Relaxed structures from a DFT study of the reaction SiH3Cl(g) → SiH3* + Cl* (dissociative adsorption; SiH3 goes to the C atom and Cl to the Si atom) at an atom of a step's edge and the lower terrace's nearest (bare C and bare Si) on otherwise H-covered 4H-SiC(0001) with bilayer steps

They can include metastable forms and reference structures, such as a clean host or a free molecule. Learned potentials proposed many of the starting structures, and made any amorphous part.

A slab (C80ClH65Si81), relaxed in r2SCAN+rVV10 with the first 96 atoms held:
227
Lattice="12.2996 0 0 0 21.3035 0 0 0 22.5" pbc="T T F"
H 0 1.775 6
H 3.075 1.775 6
H 6.15 1.775 6
H 9.225 1.775 6
H 1.537 4.438 6
H 4.612 4.438 6
H 7.687 4.438 6
H 10.762 4.438 6
H 0 7.101 6
H 3.075 7.101 6
H 6.15 7.101 6
H 9.225 7.101 6
H 1.537 9.764 6
H 4.612 9.764 6
H 7.687 9.764 6
H 10.762 9.764 6
H 0 12.427 6
H 3.075 12.427 6
H 6.15 12.427 6
H 9.225 12.427 6
H 1.537 15.09 6
H 4.612 15.09 6
H 7.687 15.09 6
H 10.762 15.09 6
H 0 17.753 6
H 3.075 17.753 6
H 6.15 17.753 6
H 9.225 17.753 6
H 1.537 20.416 6
H 4.612 20.416 6
H 7.687 20.416 6
H 10.762 20.416 6
C 0 1.775 7.08
C 3.075 1.775 7.08
C 6.15 1.775 7.08
C 9.225 1.775 7.08
C 1.537 4.438 7.08
C 4.612 4.438 7.08
C 7.687 4.438 7.08
C 10.762 4.438 7.08
C 0 7.101 7.08
C 3.075 7.101 7.08
C 6.15 7.101 7.08
C 9.225 7.101 7.08
C 1.537 9.764 7.08
C 4.612 9.764 7.08
C 7.687 9.764 7.08
C 10.762 9.764 7.08
C 0 12.427 7.08
C 3.075 12.427 7.08
C 6.15 12.427 7.08
C 9.225 12.427 7.08
C 1.537 15.09 7.08
C 4.612 15.09 7.08
C 7.687 15.09 7.08
C 10.762 15.09 7.08
C 0 17.753 7.08
C 3.075 17.753 7.08
C 6.15 17.753 7.08
C 9.225 17.753 7.08
C 1.537 20.416 7.08
C 4.612 20.416 7.08
C 7.687 20.416 7.08
C 10.762 20.416 7.08
Si 0 0 7.707
Si 3.075 0 7.707
Si 6.15 0 7.707
Si 9.225 0 7.707
Si 1.537 2.663 7.707
Si 4.612 2.663 7.707
Si 7.687 2.663 7.707
Si 10.762 2.663 7.707
Si 0 5.326 7.707
Si 3.075 5.326 7.707
Si 6.15 5.326 7.707
Si 9.225 5.326 7.707
Si 1.537 7.989 7.707
Si 4.612 7.989 7.707
Si 7.687 7.989 7.707
Si 10.762 7.989 7.707
Si 0 10.652 7.707
Si 3.075 10.652 7.707
Si 6.15 10.652 7.707
Si 9.225 10.652 7.707
Si 1.537 13.315 7.707
Si 4.612 13.315 7.707
Si 7.687 13.315 7.707
Si 10.762 13.315 7.707
Si 0 15.978 7.707
Si 3.075 15.978 7.707
Si 6.15 15.978 7.707
Si 9.225 15.978 7.707
Si 1.537 18.641 7.707
Si 4.612 18.641 7.707
Si 7.687 18.641 7.707
Si 10.762 18.641 7.707
C 0 0.007 9.546
C 3.075 0.008 9.546
C 6.15 0.008 9.546
C 9.225 0.007 9.546
C 1.537 2.651 9.579
C 4.612 2.652 9.579
C 7.687 2.651 9.579
C 10.762 2.65 9.578
C -0.001 5.298 9.601
C 3.074 5.3 9.603
C 6.15 5.299 9.602
C 9.224 5.298 9.601
C 1.536 7.968 9.603
C 4.613 7.965 9.597
C 7.687 7.97 9.603
C 10.761 7.969 9.603
C -0.001 10.645 9.608
C 3.071 10.632 9.6
C 6.151 10.647 9.606
C 9.224 10.645 9.608
C 1.538 13.32 9.604
C 4.619 13.322 9.601
C 7.689 13.321 9.595
C 10.764 13.321 9.595
C 0.002 15.994 9.6
C 3.076 15.994 9.601
C 6.15 15.995 9.6
C 9.225 15.995 9.6
C 1.538 18.677 9.65
C 4.613 18.678 9.65
C 7.687 18.677 9.65
C 10.763 18.677 9.649
Si 0 1.758 10.172
Si 3.075 1.759 10.172
Si 6.149 1.758 10.172
Si 9.224 1.758 10.172
Si 1.537 4.403 10.231
Si 4.612 4.404 10.231
Si 7.687 4.402 10.231
Si 10.762 4.402 10.23
Si -0.001 7.067 10.235
Si 3.074 7.071 10.238
Si 6.149 7.069 10.237
Si 9.224 7.068 10.234
Si 1.534 9.742 10.245
Si 7.686 9.746 10.244
Si 10.761 9.745 10.244
Si 4.612 9.756 10.238
Si 3.084 12.413 10.191
Si 6.154 12.427 10.215
Si 9.225 12.43 10.206
Si 12.298 12.427 10.212
Si 1.539 15.102 10.221
Si 4.613 15.102 10.22
Si 7.688 15.1 10.214
Si 10.763 15.1 10.214
Si 0 17.772 10.245
Si 3.075 17.772 10.245
Si 6.15 17.772 10.245
Si 9.225 17.772 10.245
Si 1.538 20.498 10.258
Si 4.612 20.498 10.258
Si 7.687 20.498 10.258
Si 10.762 20.497 10.257
H 6.157 12.456 11.704
H 9.225 12.464 11.698
H 12.292 12.461 11.704
H 1.538 15.1 11.711
H 4.614 15.098 11.71
H 7.688 15.093 11.705
H 10.763 15.093 11.705
H 0 17.736 11.736
H 3.075 17.737 11.737
H 6.15 17.736 11.736
H 9.225 17.736 11.736
C -0.001 1.589 12.048
C 3.075 1.591 12.048
C 6.149 1.591 12.048
C 9.224 1.589 12.048
C 1.536 4.296 12.118
C 4.611 4.3 12.119
C 7.687 4.296 12.118
C 10.761 4.296 12.118
C 3.068 6.997 12.128
C 6.153 6.995 12.126
C 9.224 6.995 12.122
C 12.297 6.995 12.122
C 4.606 9.529 12.067
C 1.527 9.645 12.118
C 7.69 9.645 12.12
C 10.759 9.639 12.119
Si 1.537 0.522 12.347
Si 4.612 0.523 12.347
Si 7.686 0.522 12.347
Si 10.762 0.521 12.347
H 1.531 10.662 12.536
H 7.695 10.662 12.537
H 10.76 10.654 12.541
Si 3.074 3.368 12.72
Si 6.149 3.368 12.72
Si 9.224 3.365 12.719
Si 12.298 3.365 12.719
Si 1.532 6.088 12.738
Si 4.61 6.095 12.738
Si 7.689 6.087 12.737
Si 10.761 6.088 12.735
Si 9.223 8.773 12.75
Si 3.062 8.794 12.758
Si 6.153 8.789 12.756
Si 12.296 8.774 12.751
H 1.538 21.205 13.699
H 4.612 21.206 13.699
H 7.686 21.205 13.699
H 10.762 21.204 13.698
H 5.887 11.772 14.062
Cl 3.123 12.618 14.095
H 3.074 3.354 14.21
H 6.149 3.354 14.21
H 9.224 3.352 14.21
H 12.298 3.352 14.21
H 1.528 6.093 14.23
H 4.612 6.1 14.23
H 7.692 6.093 14.229
H 10.76 6.095 14.226
H 3.071 8.793 14.248
H 6.145 8.786 14.246
H 9.222 8.775 14.241
H 12.295 8.774 14.241
Si 4.805 11.922 15.058
H 4.486 10.621 15.679
H 5.186 12.915 16.083

A slab (C80ClH65Si81), relaxed in r2SCAN+rVV10 with the first 96 atoms held:
227
Lattice="12.2996 0 0 0 21.3035 0 0 0 22.5" pbc="T T F"
H 0 1.775 6
H 3.075 1.775 6
H 6.15 1.775 6
H 9.225 1.775 6
H 1.537 4.438 6
H 4.612 4.438 6
H 7.687 4.438 6
H 10.762 4.438 6
H 0 7.101 6
H 3.075 7.101 6
H 6.15 7.101 6
H 9.225 7.101 6
H 1.537 9.764 6
H 4.612 9.764 6
H 7.687 9.764 6
H 10.762 9.764 6
H 0 12.427 6
H 3.075 12.427 6
H 6.15 12.427 6
H 9.225 12.427 6
H 1.537 15.09 6
H 4.612 15.09 6
H 7.687 15.09 6
H 10.762 15.09 6
H 0 17.753 6
H 3.075 17.753 6
H 6.15 17.753 6
H 9.225 17.753 6
H 1.537 20.416 6
H 4.612 20.416 6
H 7.687 20.416 6
H 10.762 20.416 6
C 0 1.775 7.08
C 3.075 1.775 7.08
C 6.15 1.775 7.08
C 9.225 1.775 7.08
C 1.537 4.438 7.08
C 4.612 4.438 7.08
C 7.687 4.438 7.08
C 10.762 4.438 7.08
C 0 7.101 7.08
C 3.075 7.101 7.08
C 6.15 7.101 7.08
C 9.225 7.101 7.08
C 1.537 9.764 7.08
C 4.612 9.764 7.08
C 7.687 9.764 7.08
C 10.762 9.764 7.08
C 0 12.427 7.08
C 3.075 12.427 7.08
C 6.15 12.427 7.08
C 9.225 12.427 7.08
C 1.537 15.09 7.08
C 4.612 15.09 7.08
C 7.687 15.09 7.08
C 10.762 15.09 7.08
C 0 17.753 7.08
C 3.075 17.753 7.08
C 6.15 17.753 7.08
C 9.225 17.753 7.08
C 1.537 20.416 7.08
C 4.612 20.416 7.08
C 7.687 20.416 7.08
C 10.762 20.416 7.08
Si 0 0 7.707
Si 3.075 0 7.707
Si 6.15 0 7.707
Si 9.225 0 7.707
Si 1.537 2.663 7.707
Si 4.612 2.663 7.707
Si 7.687 2.663 7.707
Si 10.762 2.663 7.707
Si 0 5.326 7.707
Si 3.075 5.326 7.707
Si 6.15 5.326 7.707
Si 9.225 5.326 7.707
Si 1.537 7.989 7.707
Si 4.612 7.989 7.707
Si 7.687 7.989 7.707
Si 10.762 7.989 7.707
Si 0 10.652 7.707
Si 3.075 10.652 7.707
Si 6.15 10.652 7.707
Si 9.225 10.652 7.707
Si 1.537 13.315 7.707
Si 4.612 13.315 7.707
Si 7.687 13.315 7.707
Si 10.762 13.315 7.707
Si 0 15.978 7.707
Si 3.075 15.978 7.707
Si 6.15 15.978 7.707
Si 9.225 15.978 7.707
Si 1.537 18.641 7.707
Si 4.612 18.641 7.707
Si 7.687 18.641 7.707
Si 10.762 18.641 7.707
C 0.001 0.003 9.545
C 3.075 0.001 9.545
C 6.15 0.001 9.545
C 9.225 0.003 9.545
C 1.539 2.645 9.577
C 4.613 2.642 9.577
C 7.688 2.643 9.576
C 10.763 2.645 9.578
C 0.002 5.293 9.6
C 3.078 5.295 9.598
C 6.149 5.288 9.59
C 9.226 5.292 9.6
C 1.541 7.969 9.603
C 4.613 7.995 9.63
C 7.689 7.964 9.6
C 10.764 7.965 9.603
C 0.004 10.642 9.613
C 6.151 10.647 9.627
C 9.225 10.641 9.612
C 3.08 10.662 9.65
C 1.521 13.334 9.581
C 4.613 13.328 9.594
C 7.692 13.326 9.584
C 10.758 13.321 9.592
C 3.073 15.995 9.602
C 6.153 15.997 9.593
C 9.224 15.996 9.6
C 12.291 16 9.59
C 1.536 18.675 9.648
C 4.612 18.674 9.648
C 7.688 18.675 9.648
C 10.761 18.677 9.648
Si 6.151 1.75 10.171
Si 0.001 1.752 10.172
Si 3.075 1.75 10.171
Si 9.226 1.751 10.171
Si 1.54 4.396 10.228
Si 4.614 4.392 10.225
Si 7.688 4.393 10.225
Si 10.764 4.395 10.23
Si 0.003 7.061 10.235
Si 3.08 7.063 10.234
Si 6.15 7.055 10.218
Si 9.227 7.061 10.234
Si 10.765 9.74 10.247
Si 6.162 12.438 10.202
Si 9.222 12.428 10.205
Si 12.29 12.428 10.206
Si 3.059 12.464 10.151
Si 1.524 15.118 10.21
Si 4.618 15.114 10.216
Si 7.688 15.102 10.211
Si 10.76 15.101 10.211
Si 3.074 17.773 10.246
Si 6.151 17.771 10.243
Si 9.225 17.772 10.244
Si 12.296 17.772 10.242
Si 1.538 9.739 10.263
Si 7.689 9.737 10.252
Si 4.625 9.779 10.343
Si 1.537 20.493 10.256
Si 4.613 20.492 10.256
Si 7.688 20.492 10.255
Si 10.762 20.493 10.255
H 6.199 12.504 11.679
H 9.217 12.465 11.697
H 12.274 12.468 11.693
H 1.48 15.146 11.693
H 4.653 15.13 11.701
H 7.683 15.088 11.701
H 10.767 15.093 11.701
H 3.075 17.738 11.737
H 6.151 17.731 11.734
H 9.224 17.736 11.736
H 12.297 17.73 11.733
C 0.001 1.577 12.047
C 3.075 1.575 12.047
C 6.152 1.574 12.046
C 9.227 1.575 12.047
C 1.539 4.278 12.114
C 4.615 4.271 12.111
C 7.693 4.271 12.11
C 10.764 4.28 12.116
C 6.159 6.935 12.081
C 0.002 6.974 12.121
C 3.081 6.96 12.112
C 9.229 6.977 12.121
C 1.549 9.597 12.136
C 7.687 9.602 12.127
C 10.771 9.622 12.121
Cl 2.943 12.753 12.204
Si 1.538 0.509 12.346
Si 4.613 0.508 12.345
Si 7.689 0.508 12.345
Si 10.764 0.508 12.345
C 4.643 9.655 12.286
H 1.551 10.604 12.572
H 7.659 10.61 12.567
H 10.772 10.633 12.552
Si 3.077 3.348 12.717
Si 6.154 3.347 12.716
Si 9.228 3.348 12.716
Si 0.002 3.351 12.718
Si 1.54 6.065 12.732
Si 4.621 6.057 12.719
Si 7.694 6.057 12.722
Si 10.765 6.069 12.734
Si 0.003 8.745 12.757
Si 3.076 8.712 12.78
Si 6.187 8.667 12.763
Si 9.234 8.753 12.755
H 5.368 12.233 13.465
Si 4.693 10.948 13.715
H 1.537 21.19 13.696
H 4.614 21.189 13.696
H 7.689 21.19 13.696
H 10.765 21.188 13.695
H 0.003 3.342 14.208
H 3.078 3.341 14.207
H 6.155 3.341 14.206
H 9.225 3.34 14.207
H 1.544 6.077 14.223
H 4.636 6.086 14.21
H 7.675 6.072 14.212
H 10.765 6.078 14.225
H 6.306 8.479 14.229
H 12.292 8.747 14.247
H 9.24 8.759 14.244
H 3.028 8.633 14.268
H 3.35 11.148 14.304
H 5.477 10.314 14.803

A slab (C80ClH65Si81), relaxed in r2SCAN+rVV10 with the first 96 atoms held:
227
Lattice="12.2996 0 0 0 21.3035 0 0 0 22.5" pbc="T T F"
H 0 1.775 6
H 3.075 1.775 6
H 6.15 1.775 6
H 9.225 1.775 6
H 1.537 4.438 6
H 4.612 4.438 6
H 7.687 4.438 6
H 10.762 4.438 6
H 0 7.101 6
H 3.075 7.101 6
H 6.15 7.101 6
H 9.225 7.101 6
H 1.537 9.764 6
H 4.612 9.764 6
H 7.687 9.764 6
H 10.762 9.764 6
H 0 12.427 6
H 3.075 12.427 6
H 6.15 12.427 6
H 9.225 12.427 6
H 1.537 15.09 6
H 4.612 15.09 6
H 7.687 15.09 6
H 10.762 15.09 6
H 0 17.753 6
H 3.075 17.753 6
H 6.15 17.753 6
H 9.225 17.753 6
H 1.537 20.416 6
H 4.612 20.416 6
H 7.687 20.416 6
H 10.762 20.416 6
C 0 1.775 7.08
C 3.075 1.775 7.08
C 6.15 1.775 7.08
C 9.225 1.775 7.08
C 1.537 4.438 7.08
C 4.612 4.438 7.08
C 7.687 4.438 7.08
C 10.762 4.438 7.08
C 0 7.101 7.08
C 3.075 7.101 7.08
C 6.15 7.101 7.08
C 9.225 7.101 7.08
C 1.537 9.764 7.08
C 4.612 9.764 7.08
C 7.687 9.764 7.08
C 10.762 9.764 7.08
C 0 12.427 7.08
C 3.075 12.427 7.08
C 6.15 12.427 7.08
C 9.225 12.427 7.08
C 1.537 15.09 7.08
C 4.612 15.09 7.08
C 7.687 15.09 7.08
C 10.762 15.09 7.08
C 0 17.753 7.08
C 3.075 17.753 7.08
C 6.15 17.753 7.08
C 9.225 17.753 7.08
C 1.537 20.416 7.08
C 4.612 20.416 7.08
C 7.687 20.416 7.08
C 10.762 20.416 7.08
Si 0 0 7.707
Si 3.075 0 7.707
Si 6.15 0 7.707
Si 9.225 0 7.707
Si 1.537 2.663 7.707
Si 4.612 2.663 7.707
Si 7.687 2.663 7.707
Si 10.762 2.663 7.707
Si 0 5.326 7.707
Si 3.075 5.326 7.707
Si 6.15 5.326 7.707
Si 9.225 5.326 7.707
Si 1.537 7.989 7.707
Si 4.612 7.989 7.707
Si 7.687 7.989 7.707
Si 10.762 7.989 7.707
Si 0 10.652 7.707
Si 3.075 10.652 7.707
Si 6.15 10.652 7.707
Si 9.225 10.652 7.707
Si 1.537 13.315 7.707
Si 4.612 13.315 7.707
Si 7.687 13.315 7.707
Si 10.762 13.315 7.707
Si 0 15.978 7.707
Si 3.075 15.978 7.707
Si 6.15 15.978 7.707
Si 9.225 15.978 7.707
Si 1.537 18.641 7.707
Si 4.612 18.641 7.707
Si 7.687 18.641 7.707
Si 10.762 18.641 7.707
C 0 0.007 9.546
C 3.075 0.008 9.546
C 6.15 0.008 9.546
C 9.225 0.007 9.546
C 1.537 2.651 9.579
C 4.612 2.652 9.579
C 7.687 2.651 9.579
C 10.762 2.65 9.578
C -0.001 5.298 9.601
C 3.074 5.3 9.603
C 6.15 5.299 9.602
C 9.224 5.298 9.601
C 1.536 7.968 9.603
C 4.613 7.965 9.597
C 7.687 7.97 9.603
C 10.761 7.969 9.603
C -0.001 10.645 9.608
C 3.071 10.632 9.6
C 6.151 10.647 9.606
C 9.224 10.645 9.608
C 1.538 13.32 9.604
C 4.619 13.322 9.601
C 7.689 13.321 9.595
C 10.764 13.321 9.595
C 0.002 15.994 9.6
C 3.076 15.994 9.601
C 6.15 15.995 9.6
C 9.225 15.995 9.6
C 1.538 18.677 9.65
C 4.613 18.678 9.65
C 7.687 18.677 9.65
C 10.763 18.677 9.649
Si 0 1.758 10.172
Si 3.075 1.759 10.172
Si 6.149 1.758 10.172
Si 9.224 1.758 10.172
Si 1.537 4.403 10.231
Si 4.612 4.404 10.231
Si 7.687 4.402 10.231
Si 10.762 4.402 10.23
Si -0.001 7.067 10.235
Si 3.074 7.071 10.238
Si 6.149 7.069 10.237
Si 9.224 7.068 10.234
Si 1.534 9.742 10.245
Si 7.686 9.746 10.244
Si 10.761 9.745 10.244
Si 4.612 9.756 10.238
Si 3.084 12.413 10.191
Si 6.154 12.427 10.215
Si 9.225 12.43 10.206
Si 12.298 12.427 10.212
Si 1.539 15.102 10.221
Si 4.613 15.102 10.22
Si 7.688 15.1 10.214
Si 10.763 15.1 10.214
Si 0 17.772 10.245
Si 3.075 17.772 10.245
Si 6.15 17.772 10.245
Si 9.225 17.772 10.245
Si 1.538 20.498 10.258
Si 4.612 20.498 10.258
Si 7.687 20.498 10.258
Si 10.762 20.497 10.257
H 6.157 12.456 11.704
H 9.225 12.464 11.698
H 12.292 12.461 11.704
H 1.538 15.1 11.711
H 4.614 15.098 11.71
H 7.688 15.093 11.705
H 10.763 15.093 11.705
H 0 17.736 11.736
H 3.075 17.737 11.737
H 6.15 17.736 11.736
H 9.225 17.736 11.736
C -0.001 1.589 12.048
C 3.075 1.591 12.048
C 6.149 1.591 12.048
C 9.224 1.589 12.048
C 1.536 4.296 12.118
C 4.611 4.3 12.119
C 7.687 4.296 12.118
C 10.761 4.296 12.118
C 3.068 6.997 12.128
C 6.153 6.995 12.126
C 9.224 6.995 12.122
C 12.296 6.995 12.122
C 4.606 9.529 12.067
C 1.527 9.645 12.118
C 7.69 9.645 12.12
C 10.759 9.639 12.119
Si 1.537 0.522 12.347
Si 4.612 0.523 12.347
Si 7.686 0.522 12.347
Si 10.762 0.521 12.347
H 1.531 10.662 12.536
H 7.695 10.662 12.537
H 10.76 10.654 12.541
Si 3.074 3.368 12.72
Si 6.149 3.368 12.72
Si 9.224 3.365 12.719
Si 12.298 3.365 12.719
Si 1.532 6.088 12.738
Si 4.61 6.095 12.738
Si 7.689 6.087 12.737
Si 10.761 6.088 12.735
Si 9.223 8.773 12.75
Si 3.062 8.794 12.758
Si 6.153 8.789 12.756
Si 12.296 8.774 12.751
H 1.538 21.205 13.699
H 4.612 21.206 13.699
H 7.686 21.205 13.699
H 10.762 21.204 13.698
H 5.879 11.77 14.054
Cl 3.115 12.615 14.101
H 3.074 3.354 14.21
H 6.149 3.354 14.21
H 9.224 3.352 14.21
H 12.298 3.352 14.21
H 1.528 6.093 14.23
H 4.612 6.099 14.23
H 7.692 6.093 14.229
H 10.76 6.095 14.226
H 3.071 8.793 14.248
H 6.145 8.786 14.246
H 9.222 8.775 14.241
H 12.295 8.774 14.241
Si 4.803 11.922 15.056
H 4.488 10.623 15.683
H 5.19 12.919 16.076
